Relaxed crystal structures

MnTaO4 (I41md), relaxed in HSE06:
{"group": "I4_1md", "cell": {"a": 6.733, "c": 5.918}, "sites": [["Ta", "4a", 0, 0, 0], ["Mn", "4a", 0, 0, 0.4911], ["O", "8b", 0, 0.3164, 0.4957], ["O", "8b", 0, 0.3026, 0.9905]]}

TmCrO4 (I41/amd), relaxed in HSE06:
{"group": "I4_1/amd", "origin": 2, "cell": {"a": 7.022, "c": 6.154}, "sites": [["Tm", "4a", 0, 0.75, 0.125], ["Cr", "4b", 0, 0.25, 0.375], ["O", "16h", 0, 0.0665, 0.2]]}
